Relaxed structures from a DFT study of AlMe3 adsorbed on θ-TaN(0001), with a full layer of NH in the places of the next N

They can include metastable forms and reference structures, such as a clean host or a free molecule. Learned potentials proposed many of the starting structures, and made any amorphous part.

A slab (AlC3H21N48Ta48), relaxed in r2SCAN+rVV10 with the first 36 atoms held:
121
Lattice="10.1499 0 0 -5.0749 8.79 0 0 0 32" pbc="T T F"
Ta 0 0 5
Ta 5.075 0 5
Ta 2.537 1.465 5
Ta 7.612 1.465 5
Ta 0 2.93 5
Ta 5.075 2.93 5
Ta -2.537 4.395 5
Ta 2.537 4.395 5
Ta 0 5.86 5
Ta 5.075 5.86 5
Ta -2.537 7.325 5
Ta 2.537 7.325 5
N 3.383 0 6.44
N 8.458 0 6.44
N 0.846 1.465 6.44
N 5.921 1.465 6.44
N -1.692 2.93 6.44
N 3.383 2.93 6.44
N 0.846 4.395 6.44
N 5.921 4.395 6.44
N -1.692 5.86 6.44
N 3.383 5.86 6.44
N -4.229 7.325 6.44
N 0.846 7.325 6.44
Ta 0 0 7.88
Ta 5.075 0 7.88
Ta 2.537 1.465 7.88
Ta 7.612 1.465 7.88
Ta 0 2.93 7.88
Ta 5.075 2.93 7.88
Ta -2.537 4.395 7.88
Ta 2.537 4.395 7.88
Ta 0 5.86 7.88
Ta 5.075 5.86 7.88
Ta -2.537 7.325 7.88
Ta 2.537 7.325 7.88
N 8.458 0 9.312
N 0.845 1.465 9.313
N 5.92 1.465 9.313
N -1.691 2.93 9.312
N 3.383 2.929 9.313
N 0.846 4.395 9.314
N 5.92 4.395 9.313
N -1.692 5.86 9.313
N 3.383 5.859 9.313
N -4.229 7.324 9.314
N 0.845 7.324 9.313
N -1.693 8.789 9.314
Ta 0 0 10.77
Ta 2.535 1.463 10.771
Ta 7.61 1.463 10.768
Ta -0.001 2.931 10.769
Ta 5.074 2.926 10.769
Ta -2.538 4.395 10.768
Ta 2.538 4.394 10.771
Ta -0.001 5.859 10.772
Ta 5.076 5.859 10.768
Ta -2.538 7.323 10.774
Ta 2.538 7.322 10.767
Ta -0.003 8.786 10.769
N 8.457 0.001 12.17
N 0.842 1.47 12.175
N 5.917 1.459 12.172
N 3.383 2.927 12.175
N 8.455 2.932 12.173
N 0.843 4.402 12.181
N 5.923 4.391 12.175
N -1.69 5.861 12.18
N 3.389 5.858 12.173
N -4.221 7.325 12.181
N 0.843 7.319 12.173
N -1.698 8.782 12.179
Ta -0.002 0.003 13.636
Ta 2.53 1.464 13.637
Ta 7.606 1.468 13.633
Ta -0.007 2.941 13.64
Ta 5.076 2.925 13.639
Ta 2.541 4.392 13.642
Ta 7.605 4.393 13.626
Ta 5.085 5.855 13.636
Ta 2.543 7.322 13.628
Ta -0.011 8.777 13.635
Ta -0.007 5.854 13.654
Ta -2.541 7.306 13.663
N 0.872 7.338 14.836
N 3.384 0.016 14.868
N 8.456 0.005 14.861
N 0.844 1.465 14.867
N 5.921 1.462 14.865
N 3.385 2.929 14.87
N 8.456 2.925 14.867
N 0.858 4.392 14.875
N 5.918 4.392 14.872
N 3.381 5.863 14.864
N 5.899 7.333 14.855
N -1.642 5.925 15.061
H -1.952 5.035 15.517
H 0.855 7.344 15.847
H 3.381 0.062 15.881
H 0.839 1.467 15.88
H 5.93 1.451 15.877
H 3.382 2.928 15.882
H 8.465 2.879 15.878
H 0.847 4.409 15.888
H 5.901 4.399 15.885
H 3.382 5.892 15.876
H -4.217 7.341 15.866
H 3.379 8.786 15.873
Al -1.532 6.366 17.063
H -3.261 8.416 17.382
H 7.606 3.934 17.534
H 0.29 8.282 17.528
H -0.78 3.861 17.574
H 1.066 6.695 17.649
H 6.104 6.873 17.737
C -1.642 4.503 17.797
C 0.117 7.23 17.784
C -3.085 7.405 17.768
H -2.868 7.531 18.837
H -1.668 4.594 18.89
H -0.064 7.221 18.867

A slab (AlC3H21N48Ta48), relaxed in r2SCAN+rVV10 with the first 36 atoms held:
121
Lattice="10.1499 0 0 -5.0749 8.79 0 0 0 32" pbc="T T F"
Ta 0 0 5
Ta 5.075 0 5
Ta 2.537 1.465 5
Ta 7.612 1.465 5
Ta 0 2.93 5
Ta 5.075 2.93 5
Ta -2.537 4.395 5
Ta 2.537 4.395 5
Ta 0 5.86 5
Ta 5.075 5.86 5
Ta -2.537 7.325 5
Ta 2.537 7.325 5
N 3.383 0 6.44
N 8.458 0 6.44
N 0.846 1.465 6.44
N 5.921 1.465 6.44
N -1.692 2.93 6.44
N 3.383 2.93 6.44
N 0.846 4.395 6.44
N 5.921 4.395 6.44
N -1.692 5.86 6.44
N 3.383 5.86 6.44
N -4.229 7.325 6.44
N 0.846 7.325 6.44
Ta 0 0 7.88
Ta 5.075 0 7.88
Ta 2.537 1.465 7.88
Ta 7.612 1.465 7.88
Ta 0 2.93 7.88
Ta 5.075 2.93 7.88
Ta -2.537 4.395 7.88
Ta 2.537 4.395 7.88
Ta 0 5.86 7.88
Ta 5.075 5.86 7.88
Ta -2.537 7.325 7.88
Ta 2.537 7.325 7.88
N 3.383 0 9.314
N 0.846 1.464 9.313
N 5.92 1.464 9.313
N -1.692 2.929 9.313
N 3.382 2.929 9.313
N 0.846 4.394 9.313
N 5.921 4.395 9.312
N -1.692 5.86 9.312
N 3.382 5.86 9.314
N -4.229 7.325 9.313
N 0.846 7.325 9.313
N 3.383 8.789 9.314
Ta 2.537 1.465 10.771
Ta 7.611 1.46 10.769
Ta -0.002 2.927 10.769
Ta 5.073 2.929 10.767
Ta 2.536 4.396 10.768
Ta 7.612 4.392 10.768
Ta 0 5.86 10.767
Ta 5.075 5.86 10.77
Ta -2.536 7.325 10.769
Ta 2.536 7.324 10.774
Ta -0.001 8.789 10.772
Ta 5.075 8.787 10.771
N 3.391 0.001 12.181
N 0.844 1.464 12.175
N 5.917 1.46 12.173
N 3.379 2.934 12.173
N 8.455 2.924 12.172
N 0.841 4.396 12.175
N 5.922 4.395 12.17
N -1.689 5.858 12.173
N 3.379 5.867 12.181
N -4.223 7.324 12.175
N 0.846 7.327 12.18
N 3.38 8.781 12.179
Ta 2.533 1.467 13.642
Ta 7.607 1.45 13.634
Ta -0.005 2.929 13.639
Ta 5.069 2.934 13.628
Ta -2.531 4.392 13.633
Ta 2.529 4.402 13.636
Ta 0.001 5.853 13.625
Ta 5.079 5.86 13.636
Ta -2.525 7.325 13.64
Ta -5.072 8.784 13.637
Ta 2.522 7.313 13.662
Ta -0.001 8.781 13.654
N 5.919 1.494 14.836
N 3.375 0.009 14.876
N 8.472 0.01 14.867
N 0.844 1.467 14.87
N 3.387 2.93 14.864
N 8.456 2.929 14.864
N 0.844 4.391 14.871
N 5.926 4.396 14.861
N 3.4 5.845 14.856
N -1.695 5.856 14.867
N -4.229 7.324 14.867
N 0.878 7.401 15.062
H 0.267 6.682 15.515
H 5.931 1.483 15.847
H 3.394 0.008 15.889
H 8.512 0.027 15.879
H 0.845 1.463 15.882
H 3.411 2.945 15.876
H 8.442 2.93 15.877
H 0.859 4.381 15.884
H 5.919 4.39 15.874
H -1.736 5.839 15.879
H 3.392 5.88 15.867
H -4.225 7.32 15.88
Al 1.205 7.72 17.064
H 3.864 7.308 17.354
H -0.353 5.585 17.516
H 5.182 1.311 17.626
H 6.944 1.484 17.561
H -1.316 7.063 17.596
C 6.13 0.784 17.789
H 2.95 5.853 17.755
C -0.321 6.646 17.799
C 2.912 6.95 17.762
H 2.924 7.226 18.824
H 6.186 0.621 18.874
H -0.215 6.65 18.89

A slab (AlC3H21N48Ta48), relaxed in r2SCAN+rVV10 with the first 36 atoms held:
121
Lattice="10.1499 0 0 -5.0749 8.79 0 0 0 32" pbc="T T F"
Ta 0 0 5
Ta 5.075 0 5
Ta 2.537 1.465 5
Ta 7.612 1.465 5
Ta 0 2.93 5
Ta 5.075 2.93 5
Ta -2.537 4.395 5
Ta 2.537 4.395 5
Ta 0 5.86 5
Ta 5.075 5.86 5
Ta -2.537 7.325 5
Ta 2.537 7.325 5
N 3.383 0 6.44
N 8.458 0 6.44
N 0.846 1.465 6.44
N 5.921 1.465 6.44
N -1.692 2.93 6.44
N 3.383 2.93 6.44
N 0.846 4.395 6.44
N 5.921 4.395 6.44
N -1.692 5.86 6.44
N 3.383 5.86 6.44
N -4.229 7.325 6.44
N 0.846 7.325 6.44
Ta 0 0 7.88
Ta 5.075 0 7.88
Ta 2.537 1.465 7.88
Ta 7.612 1.465 7.88
Ta 0 2.93 7.88
Ta 5.075 2.93 7.88
Ta -2.537 4.395 7.88
Ta 2.537 4.395 7.88
Ta 0 5.86 7.88
Ta 5.075 5.86 7.88
Ta -2.537 7.325 7.88
Ta 2.537 7.325 7.88
N 3.383 -0.001 9.312
N 0.846 1.464 9.313
N 5.92 1.464 9.313
N -1.692 2.93 9.313
N 3.383 2.929 9.313
N 0.845 4.395 9.313
N 5.92 4.395 9.314
N -1.692 5.859 9.313
N 3.383 5.86 9.313
N 0.846 7.324 9.314
N 5.92 7.324 9.312
N 3.383 8.789 9.313
Ta -0.001 0 10.768
Ta 2.535 1.464 10.768
Ta 7.61 1.463 10.768
Ta -0.002 2.931 10.768
Ta 5.074 2.927 10.771
Ta 2.538 4.395 10.77
Ta 7.611 4.394 10.773
Ta -0.001 5.859 10.773
Ta 5.076 5.858 10.769
Ta -2.537 7.322 10.767
Ta 2.538 7.322 10.771
Ta -0.001 8.787 10.769
N 0.842 1.47 12.172
N 5.917 1.459 12.173
N 3.383 2.928 12.173
N 8.454 2.934 12.174
N 0.842 4.4 12.176
N 5.927 4.393 12.182
N -1.691 5.856 12.18
N 3.388 5.859 12.175
N -4.225 7.326 12.175
N 0.843 7.316 12.181
N -1.696 8.787 12.173
N 3.384 8.789 12.172
Ta 2.534 1.46 13.635
Ta 7.607 1.46 13.629
Ta -0.006 2.941 13.634
Ta 5.073 2.923 13.642
Ta 2.54 4.394 13.633
Ta 5.084 5.86 13.64
Ta -2.54 7.325 13.626
Ta 2.541 7.322 13.641
Ta -5.072 8.789 13.635
Ta -0.008 8.778 13.637
Ta -2.542 4.406 13.658
Ta -0.011 5.865 13.658
N 8.46 2.907 14.842
N 3.384 0.005 14.869
N 8.462 0.004 14.864
N 0.847 1.466 14.863
N 5.924 1.467 14.865
N 3.381 2.93 14.866
N 0.864 4.388 14.854
N 5.906 4.391 14.873
N 3.38 5.861 14.868
N -4.231 7.331 14.867
N 0.857 7.339 14.867
N -1.648 5.784 15.063
H -2.101 6.604 15.531
H 8.455 0.023 15.876
H 3.395 0.05 15.88
H 0.839 1.485 15.875
H 5.95 1.47 15.877
H 8.438 2.91 15.855
H 3.377 2.951 15.878
H 0.876 4.425 15.866
H 5.923 4.402 15.885
H 3.372 5.856 15.88
H 0.84 7.326 15.879
H -4.243 7.353 15.879
Al -1.481 5.325 17.066
H 6.916 3.286 17.372
H 1.082 6.17 17.427
H -2.54 7.808 17.45
H -3.713 6.525 17.734
H 8.546 2.739 17.765
C 7.886 3.616 17.76
H 0.906 4.467 17.821
C 0.374 5.427 17.807
C -2.647 6.779 17.811
H 7.718 3.847 18.821
H 0.222 5.677 18.865
H -2.438 6.824 18.887

A slab (AlC3H21N48Ta48), relaxed in r2SCAN+rVV10 with the first 36 atoms held:
121
Lattice="10.1499 0 0 -5.0749 8.79 0 0 0 32" pbc="T T F"
Ta 0 0 5
Ta 5.075 0 5
Ta 2.537 1.465 5
Ta 7.612 1.465 5
Ta 0 2.93 5
Ta 5.075 2.93 5
Ta -2.537 4.395 5
Ta 2.537 4.395 5
Ta 0 5.86 5
Ta 5.075 5.86 5
Ta -2.537 7.325 5
Ta 2.537 7.325 5
N 3.383 0 6.44
N 8.458 0 6.44
N 0.846 1.465 6.44
N 5.921 1.465 6.44
N -1.692 2.93 6.44
N 3.383 2.93 6.44
N 0.846 4.395 6.44
N 5.921 4.395 6.44
N -1.692 5.86 6.44
N 3.383 5.86 6.44
N -4.229 7.325 6.44
N 0.846 7.325 6.44
Ta 0 0 7.88
Ta 5.075 0 7.88
Ta 2.537 1.465 7.88
Ta 7.612 1.465 7.88
Ta 0 2.93 7.88
Ta 5.075 2.93 7.88
Ta -2.537 4.395 7.88
Ta 2.537 4.395 7.88
Ta 0 5.86 7.88
Ta 5.075 5.86 7.88
Ta -2.537 7.325 7.88
Ta 2.537 7.325 7.88
N 3.385 -0.001 9.315
N 8.458 -0.001 9.312
N 0.846 1.465 9.312
N 5.919 1.463 9.315
N 3.383 2.93 9.312
N 8.458 2.929 9.312
N 0.845 4.395 9.312
N 5.92 4.394 9.312
N -1.692 5.859 9.312
N 3.382 5.861 9.312
N -4.229 7.324 9.312
N 0.844 7.326 9.315
Ta 2.539 1.464 10.77
Ta 7.61 1.461 10.77
Ta -0.001 2.929 10.768
Ta 5.073 2.926 10.77
Ta 2.535 4.396 10.767
Ta 7.61 4.391 10.768
Ta -0.002 5.861 10.77
Ta 5.074 5.859 10.768
Ta -2.536 7.324 10.77
Ta 2.535 7.326 10.77
Ta -5.073 8.789 10.767
Ta -0.001 8.789 10.781
N 8.464 -0.001 12.172
N 0.849 1.465 12.172
N 5.918 1.46 12.185
N 3.38 2.934 12.172
N 8.457 2.925 12.172
N 0.842 4.396 12.172
N 5.917 4.392 12.172
N -1.695 5.854 12.172
N 3.382 5.863 12.172
N -4.226 7.322 12.172
N 0.843 7.328 12.186
N -1.688 8.789 12.186
Ta 2.545 1.47 13.633
Ta 7.612 1.452 13.633
Ta -0.001 2.928 13.635
Ta 5.063 2.924 13.633
Ta 2.529 4.406 13.633
Ta 7.604 4.38 13.633
Ta -0.011 5.862 13.634
Ta 5.073 5.858 13.635
Ta -2.53 7.316 13.634
Ta 2.538 7.335 13.633
Ta -5.061 8.788 13.633
Ta -0.001 8.789 13.695
N 3.352 0 14.897
N 8.48 0.001 14.854
N 0.849 1.468 14.868
N 5.937 1.494 14.898
N -1.69 2.928 14.868
N 3.373 2.949 14.854
N 0.844 4.396 14.868
N 5.918 4.395 14.868
N -1.702 5.842 14.855
N 3.384 5.864 14.868
N -4.227 7.324 14.868
N 0.862 7.298 14.897
H 3.094 0.005 15.875
H 8.491 0.009 15.864
H 0.833 1.478 15.88
H 6.074 1.728 15.873
H -1.673 2.949 15.88
H 3.373 2.962 15.864
H 0.853 4.382 15.88
H 5.927 4.419 15.88
H -1.701 5.843 15.865
H 3.4 5.856 15.88
H 0.993 7.078 15.876
H 5.907 7.325 15.88
Al 5.081 0.015 17.351
H 7.542 0.914 17.478
H 3.07 1.694 17.484
H 4.599 2.588 17.493
H -0.444 6.224 17.479
H -1.982 7.102 17.491
H 2.473 7.934 17.495
C 6.994 0.03 17.818
C 4.111 1.664 17.82
C -0.938 7.141 17.816
H 7.041 0.041 18.915
H 4.083 1.702 18.917
H -0.955 7.096 18.913

A slab (AlC3H21N48Ta48), relaxed in rev-vdW-DF2 with the first 36 atoms held:
121
Lattice="10.1844 0 0 -5.0922 8.8199 0 0 0 32.1088" pbc="T T F"
Ta 0 0 5.017
Ta 5.092 0 5.017
Ta 2.546 1.47 5.017
Ta 7.638 1.47 5.017
Ta 0 2.94 5.017
Ta 5.092 2.94 5.017
Ta -2.546 4.41 5.017
Ta 2.546 4.41 5.017
Ta 0 5.88 5.017
Ta 5.092 5.88 5.017
Ta -2.546 7.35 5.017
Ta 2.546 7.35 5.017
N 3.394 0 6.462
N 8.487 0 6.462
N 0.849 1.47 6.462
N 5.941 1.47 6.462
N -1.698 2.94 6.462
N 3.395 2.94 6.462
N 0.849 4.41 6.462
N 5.941 4.41 6.462
N -1.698 5.88 6.462
N 3.394 5.88 6.462
N -4.243 7.35 6.462
N 0.849 7.35 6.462
Ta 0 0 7.907
Ta 5.092 0 7.907
Ta 2.546 1.47 7.907
Ta 7.638 1.47 7.907
Ta 0 2.94 7.907
Ta 5.092 2.94 7.907
Ta -2.546 4.41 7.907
Ta 2.546 4.41 7.907
Ta 0 5.88 7.907
Ta 5.092 5.88 7.907
Ta -2.546 7.35 7.907
Ta 2.546 7.35 7.907
N 3.394 -0.001 9.345
N 8.487 0 9.344
N 0.848 1.47 9.345
N 5.94 1.47 9.345
N -1.697 2.94 9.344
N 3.394 2.94 9.345
N 0.849 4.41 9.346
N 5.94 4.41 9.344
N -1.697 5.88 9.345
N 3.395 5.879 9.345
N -4.243 7.349 9.345
N 0.848 7.349 9.345
Ta 0 0 10.806
Ta 2.544 1.469 10.807
Ta 7.636 1.469 10.804
Ta -0.001 2.941 10.806
Ta 5.091 2.937 10.805
Ta -2.546 4.41 10.804
Ta 2.546 4.41 10.808
Ta -0.001 5.879 10.809
Ta 5.094 5.879 10.805
Ta -2.546 7.348 10.811
Ta 2.546 7.348 10.804
Ta -0.003 8.817 10.805
N 8.486 0.002 12.21
N 0.845 1.476 12.215
N 5.938 1.465 12.212
N 3.395 2.939 12.215
N 8.484 2.943 12.214
N 0.846 4.417 12.222
N 5.945 4.407 12.216
N -1.696 5.882 12.222
N 3.401 5.879 12.213
N 0.845 7.345 12.214
N -4.234 7.351 12.222
N -1.703 8.813 12.219
Ta -0.002 0.004 13.68
Ta 2.54 1.47 13.681
Ta 7.633 1.473 13.677
Ta -0.006 2.949 13.684
Ta 5.093 2.937 13.683
Ta 2.549 4.408 13.686
Ta 7.632 4.409 13.671
Ta -0.006 5.874 13.7
Ta 5.1 5.877 13.68
Ta -2.549 7.334 13.707
Ta 2.551 7.348 13.672
Ta -0.008 8.81 13.678
N 3.397 0.017 14.918
N 8.485 0.005 14.912
N 0.847 1.47 14.919
N 5.941 1.469 14.916
N 3.397 2.94 14.921
N 8.485 2.935 14.918
N 0.86 4.406 14.927
N 5.939 4.407 14.924
N 3.393 5.883 14.916
N 0.873 7.362 14.888
N 5.921 7.357 14.907
N -1.648 5.95 15.112
H -1.981 5.06 15.573
H 3.389 0.059 15.939
H 0.844 1.471 15.941
H 5.948 1.458 15.938
H 3.394 2.938 15.942
H 8.492 2.888 15.938
H 0.852 4.417 15.949
H 5.918 4.408 15.945
H 3.394 5.908 15.938
H -4.232 7.364 15.927
H 0.853 7.365 15.908
H 3.392 8.817 15.934
Al -1.522 6.399 17.144
H -3.234 8.482 17.455
H -0.777 3.881 17.636
H 7.628 3.962 17.602
H 0.318 8.317 17.606
H 1.097 6.713 17.715
H 6.136 6.936 17.799
C -3.075 7.461 17.843
C -1.644 4.526 17.872
C 0.145 7.255 17.86
H -2.864 7.581 18.922
H -1.666 4.609 18.974
H -0.033 7.24 18.952

A slab (AlC3H21N48Ta48), relaxed in vdW-DF2 with the first 36 atoms held:
121
Lattice="10.427 0 0 -5.2135 9.03 0 0 0 32.8736" pbc="T T F"
Ta 0 0 5.137
Ta 5.214 0 5.137
Ta 2.606 1.505 5.137
Ta 7.82 1.505 5.137
Ta 0 3.01 5.137
Ta 5.214 3.01 5.137
Ta -2.606 4.515 5.137
Ta 2.606 4.515 5.137
Ta 0 6.02 5.137
Ta 5.213 6.02 5.137
Ta -2.606 7.525 5.137
Ta 2.606 7.525 5.137
N 3.475 0 6.616
N 8.689 0 6.616
N 0.869 1.505 6.616
N 6.083 1.505 6.616
N -1.738 3.01 6.616
N 3.475 3.01 6.616
N 0.869 4.515 6.616
N 6.083 4.515 6.616
N -1.738 6.02 6.616
N 3.475 6.02 6.616
N -4.345 7.525 6.616
N 0.869 7.525 6.616
Ta 0 0 8.095
Ta 5.214 0 8.095
Ta 2.606 1.505 8.095
Ta 7.82 1.505 8.095
Ta 0 3.01 8.095
Ta 5.214 3.01 8.095
Ta -2.606 4.515 8.095
Ta 2.606 4.515 8.095
Ta 0 6.02 8.095
Ta 5.213 6.02 8.095
Ta -2.606 7.525 8.095
Ta 2.606 7.525 8.095
N 8.689 0 9.565
N 0.869 1.505 9.566
N 6.082 1.504 9.566
N -1.738 3.01 9.565
N 3.475 3.01 9.566
N 0.868 4.515 9.568
N 6.082 4.515 9.566
N -1.738 6.02 9.568
N 3.476 6.019 9.566
N -4.344 7.524 9.567
N 0.868 7.524 9.566
N -1.739 9.029 9.567
Ta 0.001 0.001 11.064
Ta 2.605 1.504 11.065
Ta 7.818 1.503 11.062
Ta -0.001 3.012 11.063
Ta 5.213 3.006 11.063
Ta -2.607 4.515 11.062
Ta 2.607 4.515 11.066
Ta -0.001 6.019 11.07
Ta 5.216 6.019 11.062
Ta -2.607 7.523 11.072
Ta 2.607 7.523 11.062
Ta -0.003 9.026 11.064
N 8.688 0.001 12.5
N 0.865 1.511 12.505
N 6.078 1.498 12.503
N 3.476 3.009 12.505
N 8.685 3.011 12.504
N 0.865 4.524 12.514
N 6.086 4.511 12.505
N -1.737 6.021 12.515
N 3.483 6.019 12.503
N -4.335 7.525 12.513
N 0.866 7.519 12.506
N -1.743 9.023 12.511
Ta -0.001 0.005 14.005
Ta 2.599 1.508 14.007
Ta 7.813 1.507 14.005
Ta -0.008 3.024 14.01
Ta 5.216 3.004 14.01
Ta 2.612 4.514 14.012
Ta 7.814 4.508 13.996
Ta -0.014 6.013 14.039
Ta 5.228 6.015 14.007
Ta -2.608 7.504 14.044
Ta 2.615 7.521 13.998
Ta -0.012 9.015 14.007
N 8.688 0.003 15.248
N 0.902 7.536 15.228
N 6.056 7.537 15.242
N 3.47 0.026 15.254
N 0.866 1.507 15.253
N 6.082 1.499 15.252
N 3.478 3.01 15.256
N 8.687 3.001 15.254
N 0.887 4.509 15.261
N 6.078 4.509 15.261
N 3.477 6.023 15.251
N -1.681 6.111 15.488
H -2.074 5.261 15.938
H 0.919 7.56 16.24
H 3.48 0.071 16.269
H 0.862 1.507 16.271
H 6.089 1.486 16.269
H 3.473 3.009 16.273
H 8.704 2.957 16.269
H 0.884 4.5 16.277
H 6.045 4.506 16.278
H 3.479 6.043 16.268
H 6.045 7.541 16.255
H 3.474 9.027 16.265
Al -1.511 6.524 17.617
H -0.055 8.783 17.825
H -0.318 4.139 17.956
H 6.285 6.579 18.039
H -3.529 8.243 17.997
H -2.07 3.972 18.113
H 0.969 7.385 18.183
C -0.058 7.77 18.244
C -1.225 4.649 18.305
C -3.278 7.213 18.282
H -0.259 7.889 19.318
H -1.139 4.709 19.398
H -3.213 7.215 19.379
